Relaxed crystal structures

Cm2Mn2Ga (Immm), relaxed in r2SCAN:
{"group": "Immm", "cell": {"a": 4.272, "b": 5.665, "c": 9.06}, "sites": [["Cm", "4i", 0, 0, 0.3029], ["Mn", "4g", 0, 0.257, 0], ["Ga", "2b", 0, 0.5, 0.5]]}

MnGaAs2 (I-42d), relaxed in r2SCAN:
{"group": "I-42d", "cell": {"a": 5.739, "c": 11.222}, "sites": [["Mn", "4a", 0, 0, 0], ["Ga", "4b", 0, 0, 0.5], ["As", "8d", 0.2525, 0.25, 0.125]]}

LiMn2Ga2As4 (C2), relaxed in r2SCAN:
{"group": "C2", "cell": {"a": 8.213, "b": 11.454, "c": 5.769, "beta": 134.13}, "sites": [["Mn", "2a", 0, 0, 0], ["Mn", "2b", 0, 0.7546, 0.5], ["Ga", "2a", 0, 0.5065, 0], ["Ga", "2b", 0, 0.2535, 0.5], ["Li", "2a", 0, 0.2542, 0], ["As", "4c", 0.2505, 0.129, 0.9939], ["As", "4c", 0.7427, 0.8813, 0.4934]]}

Li2Mn2GaTe5 (C2), relaxed in r2SCAN:
{"group": "C2", "cell": {"a": 13.614, "b": 6.322, "c": 10.057, "beta": 135.08}, "sites": [["Ga", "2a", 0, 0, 0], ["Mn", "4c", 0.2012, 0.014, 0.8018], ["Li", "4c", 0.401, 0.0249, 0.6036], ["Te", "4c", 0.0985, 0.2534, 0.9052], ["Te", "4c", 0.2013, 0.7756, 0.2937], ["Te", "2b", 0, 0.7827, 0.5]]}

Li2Mn2GaTe5 (C2/m), relaxed in r2SCAN:
{"group": "C2/m", "cell": {"a": 7.963, "b": 4.443, "c": 34.43, "beta": 90.24}, "sites": [["Li", "4i", 0.1591, 0, 0.4484], ["Li", "4i", 0.1591, 0, 0.9704], ["Mn", "4i", 0.1695, 0, 0.1285], ["Mn", "4i", 0.4904, 0, 0.7666], ["Ga", "4i", 0.1606, 0, 0.6629], ["Te", "4i", 0.1623, 0, 0.74], ["Te", "4i", 0.1654, 0, 0.0526], ["Te", "4i", 0.1683, 0, 0.3636], ["Te", "4i", 0.4853, 0, 0.4601], ["Te", "4i", 0.5, 0, 0.1564]]}
